Relaxed structures from a DFT study of Al(dmap)(CH3) adsorbed on Al-terminated θ-CuAl2(001) precovered with 10.9 O per nm²

They can include metastable forms and reference structures, such as a clean host or a free molecule. Learned potentials proposed many of the starting structures, and made any amorphous part.

A slab (Al81C6Cu30H15NO21), relaxed in rev-vdW-DF2 with the first 60 atoms held:
154
Lattice="13.5152 0 0 0 13.5152 0 0 0 27.5" pbc="T T F"
Al 2.275 0.068 6
Al 5.474 0.428 6
Al 13.447 2.275 6
Al 3.131 2.635 6
Al 7.681 2.771 6
Al 10.88 3.131 6
Al 5.338 4.978 6
Al 8.537 5.338 6
Al 13.087 5.474 6
Al 2.771 5.834 6
Al 10.744 7.681 6
Al 0.428 8.041 6
Al 4.978 8.177 6
Al 8.177 8.537 6
Al 2.635 10.384 6
Al 5.834 10.744 6
Al 10.384 10.88 6
Al 0.068 11.24 6
Al 8.041 13.087 6
Al 11.24 13.447 6
Cu 0 0 7.218
Cu 9.461 1.352 7.218
Cu 5.406 2.703 7.218
Cu 1.352 4.055 7.218
Cu 10.812 5.406 7.218
Cu 6.758 6.758 7.218
Cu 2.703 8.109 7.218
Cu 12.164 9.461 7.218
Cu 8.109 10.812 7.218
Cu 4.055 12.164 7.218
Al 3.987 0.924 8.435
Al 7.186 1.284 8.435
Al 11.736 1.419 8.435
Al 1.419 1.779 8.435
Al 9.393 3.627 8.435
Al 12.591 3.987 8.435
Al 3.627 4.122 8.435
Al 6.826 4.482 8.435
Al 1.284 6.33 8.435
Al 4.482 6.69 8.435
Al 9.033 6.826 8.435
Al 12.232 7.186 8.435
Al 6.69 9.033 8.435
Al 9.889 9.393 8.435
Al 0.924 9.529 8.435
Al 4.122 9.889 8.435
Al 12.096 11.736 8.435
Al 1.779 12.096 8.435
Al 6.33 12.232 8.435
Al 9.529 12.591 8.435
Cu 0 0 9.653
Cu 9.461 1.352 9.653
Cu 5.406 2.703 9.653
Cu 1.352 4.055 9.653
Cu 10.812 5.406 9.653
Cu 6.758 6.758 9.653
Cu 2.703 8.109 9.653
Cu 12.164 9.461 9.653
Cu 8.109 10.812 9.653
Cu 4.055 12.164 9.653
Al 2.26 0.001 10.776
Al 5.616 0.398 10.82
Al 13.475 2.156 10.828
Al 3.076 2.589 10.781
Al 7.627 2.766 10.773
Al 10.911 3.095 10.806
Al 8.332 8.523 10.773
Al 5.824 10.774 10.775
Al 0.201 11.121 10.764
Al 8.666 5.253 10.851
Al 13.028 5.333 10.882
Al 5.047 8.217 10.914
Al 2.878 10.443 10.894
Al 10.35 10.909 10.927
Al 8.208 13.046 10.949
Al 11.246 0.092 10.956
Al 5.444 4.922 11.042
Al 2.342 5.973 11.042
Al 10.91 7.598 10.983
Al 0.22 8.002 10.959
Cu 9.371 1.572 12.039
O 3.936 5.688 12.002
Cu 7.085 6.536 12.001
Cu 2.368 8.36 11.969
Cu 5.292 2.633 12.131
Cu 7.997 10.722 12.069
Cu 4.084 12.323 12.133
Cu 13.5 13.225 12.061
Cu 1.235 3.764 12.21
Cu 10.813 5.153 12.211
Cu 12.136 9.753 12.219
O 5.563 7.776 12.849
Al 3.737 1.113 13.083
Al 7.188 1.331 13.272
Al 3.427 4.423 13.425
Al 6.69 9.107 13.394
Al 6.115 11.852 13.36
Al 1.942 12.635 13.402
Al 0.649 1.656 13.477
Al 12.889 4.715 13.62
Al 9.591 9.265 13.644
Al 3.627 10.141 13.636
Al 6.673 4.525 13.745
Al 9.166 6.597 13.663
Al 4.26 6.802 13.687
Al 10.992 1.25 13.752
Al 12.349 7.901 13.784
Al 8.889 12.28 13.765
Al 9.187 3.454 13.929
O 13.376 6.411 13.946
Al 1.503 7.284 14.029
O 3.224 8.362 14.015
O 2.22 0.853 14.115
O 8.122 8.189 14.073
O 7.259 13.144 14.144
O 7.424 2.882 14.226
O 5.434 10.258 14.173
Al 11.421 11.509 14.216
O 10.501 13.086 14.22
O 5.101 5.241 14.282
O 2.696 5.947 14.273
O 10.579 7.758 14.252
Al 0.408 10.311 14.338
O 2.08 11.012 14.29
O 12.616 1.796 14.383
O 8.402 5.123 14.408
O 9.777 10.781 14.584
O 0.397 8.592 14.737
O 10.299 2.521 14.995
O 12.825 11.333 15.184
O 12.704 4.229 15.454
Al 11.85 2.638 15.948
H 13.043 6.185 16.069
C 12.854 5.205 16.526
H 10.803 5.77 16.483
H 9.106 4.375 16.575
H 12.728 0.344 16.671
H 1.462 4.958 16.752
C 12.387 1.23 17.228
C 11.492 5.307 17.207
C 0.556 4.843 17.366
C 9.473 3.979 17.528
N 10.954 3.969 17.551
H 9.102 2.953 17.654
H 0.527 3.803 17.722
H 11.557 0.897 17.874
H 13.211 1.511 17.905
H 11.535 5.966 18.094
H 0.64 5.514 18.234
H 9.079 4.611 18.345
C 11.368 3.589 18.922
H 12.457 3.535 19.004
H 10.953 2.606 19.169
H 10.988 4.333 19.645

A slab (Al81C6Cu30H15NO21), relaxed in rev-vdW-DF2 with the first 60 atoms held:
154
Lattice="13.5152 0 0 0 13.5152 0 0 0 27.5" pbc="T T F"
Al 2.275 0.068 6
Al 5.474 0.428 6
Al 13.447 2.275 6
Al 3.131 2.635 6
Al 7.681 2.771 6
Al 10.88 3.131 6
Al 5.338 4.978 6
Al 8.537 5.338 6
Al 13.087 5.474 6
Al 2.771 5.834 6
Al 10.744 7.681 6
Al 0.428 8.041 6
Al 4.978 8.177 6
Al 8.177 8.537 6
Al 2.635 10.384 6
Al 5.834 10.744 6
Al 10.384 10.88 6
Al 0.068 11.24 6
Al 8.041 13.087 6
Al 11.24 13.447 6
Cu 0 0 7.218
Cu 9.461 1.352 7.218
Cu 5.406 2.703 7.218
Cu 1.352 4.055 7.218
Cu 10.812 5.406 7.218
Cu 6.758 6.758 7.218
Cu 2.703 8.109 7.218
Cu 12.164 9.461 7.218
Cu 8.109 10.812 7.218
Cu 4.055 12.164 7.218
Al 3.987 0.924 8.435
Al 7.186 1.284 8.435
Al 11.736 1.419 8.435
Al 1.419 1.779 8.435
Al 9.393 3.627 8.435
Al 12.591 3.987 8.435
Al 3.627 4.122 8.435
Al 6.826 4.482 8.435
Al 1.284 6.33 8.435
Al 4.482 6.69 8.435
Al 9.033 6.826 8.435
Al 12.232 7.186 8.435
Al 6.69 9.033 8.435
Al 9.889 9.393 8.435
Al 0.924 9.529 8.435
Al 4.122 9.889 8.435
Al 12.096 11.736 8.435
Al 1.779 12.096 8.435
Al 6.33 12.232 8.435
Al 9.529 12.591 8.435
Cu 0 0 9.653
Cu 9.461 1.352 9.653
Cu 5.406 2.703 9.653
Cu 1.352 4.055 9.653
Cu 10.812 5.406 9.653
Cu 6.758 6.758 9.653
Cu 2.703 8.109 9.653
Cu 12.164 9.461 9.653
Cu 8.109 10.812 9.653
Cu 4.055 12.164 9.653
Al 5.042 8.335 10.655
Al 0.146 11.164 10.687
Al 2.239 0.061 10.793
Al 5.479 0.429 10.826
Al 13.424 2.209 10.818
Al 3.051 2.628 10.829
Al 7.645 2.754 10.804
Al 2.766 10.436 10.811
Al 8.064 13.091 10.778
Al 10.824 3.138 10.931
Al 8.581 5.321 10.898
Al 13.033 5.414 10.928
Al 10.774 7.609 10.903
Al 0.442 8.017 10.854
Al 8.169 8.622 10.879
Al 5.873 10.863 10.879
Al 2.494 5.881 11.011
Al 10.321 10.74 10.993
Al 11.209 13.463 10.974
Al 5.556 4.936 11.1
Cu 2.681 8.291 11.939
Cu 9.359 1.372 12.033
Cu 6.957 6.775 12.041
Cu 12.133 9.387 12.039
Cu 5.18 2.603 12.139
Cu 1.209 3.928 12.126
O 4.05 5.703 12.069
Cu 4.066 12.244 12.148
Cu 10.796 5.366 12.16
Cu 8.088 10.94 12.169
Cu 13.367 13.113 12.202
Al 1.788 11.902 13.002
Al 3.619 0.985 13.112
Al 7.099 1.638 13.292
Al 0.752 1.696 13.358
Al 3.707 4.291 13.4
Al 6.158 11.977 13.412
Al 8.833 12.994 13.501
O 5.915 7.592 13.604
Al 6.831 9.129 13.555
Al 3.863 10.032 13.612
Al 9.24 4.003 13.712
Al 9.182 6.975 13.683
Al 1.101 9.005 13.666
Al 10.053 9.519 13.742
Al 12.112 3.836 13.789
Al 6.763 4.799 13.779
Al 4.322 6.735 13.848
Al 12.174 6.796 13.786
O 13.086 9.892 13.758
Al 10.869 1.453 13.929
Al 1.078 5.655 13.905
O 3.362 8.286 13.886
Al 12.426 11.516 13.95
O 12.646 2.068 14.126
O 7.612 3.201 14.103
O 0.407 7.371 14.066
O 7.09 13.458 14.092
O 2.245 1.266 14.176
O 8.469 8.638 14.194
O 5.579 10.341 14.242
O 2.145 10.504 14.156
O 2.789 5.64 14.347
O 10.768 7.799 14.289
O 5.144 5.119 14.374
O 8.377 5.532 14.397
O 10.724 10.992 14.493
O 10.536 3.172 14.584
O 12.905 5.222 14.604
O 10.077 0.044 14.809
O 12.448 12.139 15.737
H 1.71 12.037 15.914
Al 10.574 12.213 15.946
H 0.042 0.348 16.075
H 8.571 10.651 16.291
H 11.899 1.675 16.414
C 13.342 12.9 16.573
C 1.129 12.168 16.832
H 10.205 1.809 16.955
C 9.167 11.281 16.972
C 11.213 1.495 17.25
H 0.933 11.173 17.26
H 8.46 11.949 17.487
H 1.744 12.747 17.54
N 11.208 0.063 17.622
H 9.573 10.593 17.733
C 12.59 13.119 17.88
H 11.55 2.11 18.104
H 12.526 12.151 18.406
H 13.129 0.317 18.532
H 9.38 0.27 18.66
C 10.401 13.432 18.851
H 10.36 12.379 19.151
H 10.838 0.516 19.669

A slab (Al80Cu30O20), relaxed in rev-vdW-DF2 with the first 60 atoms held:
130
Lattice="13.5152 0 0 0 13.5152 0 0 0 27.5" pbc="T T F"
Al 2.275 0.068 6
Al 5.474 0.428 6
Al 13.447 2.275 6
Al 3.131 2.635 6
Al 7.681 2.771 6
Al 10.88 3.131 6
Al 5.338 4.978 6
Al 8.537 5.338 6
Al 13.087 5.474 6
Al 2.771 5.834 6
Al 10.744 7.681 6
Al 0.428 8.041 6
Al 4.978 8.177 6
Al 8.177 8.537 6
Al 2.635 10.384 6
Al 5.834 10.744 6
Al 10.384 10.88 6
Al 0.068 11.24 6
Al 8.041 13.087 6
Al 11.24 13.447 6
Cu 0 0 7.218
Cu 9.461 1.352 7.218
Cu 5.406 2.703 7.218
Cu 1.352 4.055 7.218
Cu 10.812 5.406 7.218
Cu 6.758 6.758 7.218
Cu 2.703 8.109 7.218
Cu 12.164 9.461 7.218
Cu 8.109 10.812 7.218
Cu 4.055 12.164 7.218
Al 3.987 0.924 8.435
Al 7.186 1.284 8.435
Al 11.736 1.419 8.435
Al 1.419 1.779 8.435
Al 9.393 3.627 8.435
Al 12.591 3.987 8.435
Al 3.627 4.122 8.435
Al 6.826 4.482 8.435
Al 1.284 6.33 8.435
Al 4.482 6.69 8.435
Al 9.033 6.826 8.435
Al 12.232 7.186 8.435
Al 6.69 9.033 8.435
Al 9.889 9.393 8.435
Al 0.924 9.529 8.435
Al 4.122 9.889 8.435
Al 12.096 11.736 8.435
Al 1.779 12.096 8.435
Al 6.33 12.232 8.435
Al 9.529 12.591 8.435
Cu 0 0 9.653
Cu 9.461 1.352 9.653
Cu 5.406 2.703 9.653
Cu 1.352 4.055 9.653
Cu 10.812 5.406 9.653
Cu 6.758 6.758 9.653
Cu 2.703 8.109 9.653
Cu 12.164 9.461 9.653
Cu 8.109 10.812 9.653
Cu 4.055 12.164 9.653
Al 5.033 8.319 10.62
Al 2.235 0 10.802
Al 5.598 0.39 10.792
Al 13.462 2.194 10.812
Al 3.121 2.59 10.795
Al 7.658 2.678 10.834
Al 0.285 7.931 10.847
Al 8.247 8.566 10.788
Al 2.757 10.471 10.847
Al 8.557 5.271 10.872
Al 12.998 5.283 10.888
Al 10.341 10.725 10.926
Al 5.814 10.82 10.855
Al 0.064 11.152 10.94
Al 8.224 13.052 10.909
Al 11.233 13.414 10.901
Al 10.81 3.123 10.96
Al 10.863 7.562 10.996
Al 5.514 4.96 11.105
Al 2.428 5.973 11.064
O 4.041 5.802 12.03
Cu 6.97 6.772 12.032
Cu 2.392 8.312 12.032
Cu 7.989 10.841 12.043
Cu 9.485 1.361 12.101
Cu 5.33 2.615 12.129
Cu 1.38 3.875 12.115
Cu 12.161 9.425 12.109
Cu 4.116 12.307 12.134
Cu 13.392 13.324 12.15
Cu 10.673 5.301 12.249
Al 3.788 1.071 13.083
Al 7.313 1.625 13.37
Al 0.752 1.813 13.394
Al 12.776 4.378 13.429
Al 3.527 4.53 13.446
Al 6.28 12.027 13.409
Al 1.888 12.633 13.402
O 5.999 7.666 13.583
Al 6.798 9.255 13.577
Al 3.773 10.284 13.638
O 3.469 8.518 13.745
Al 10.045 9.624 13.691
Al 9.194 12.944 13.714
Al 6.724 4.852 13.782
Al 4.381 6.93 13.806
Al 12.325 7.62 13.813
Al 1.329 6.883 13.886
Al 9.223 7.043 13.86
O 2.226 0.872 14.075
O 12.769 2.62 14.134
O 7.592 3.284 14.114
Al 9.257 4.109 14.128
O 13.232 6.021 14.132
O 8.458 8.727 14.11
Al 0.443 10.113 14.097
O 10.134 11.377 14.139
Al 11.817 12.246 14.063
Al 11.07 1.898 14.158
O 2.087 10.96 14.18
O 7.375 13.389 14.151
O 5.077 5.212 14.321
O 2.798 6.037 14.344
O 5.55 10.471 14.257
O 8.292 5.651 14.524
O 10.713 7.953 14.49
O 0.424 8.361 14.509
O 10.814 0.175 14.562
O 12.915 11.224 14.907
O 10.268 3.118 15.077
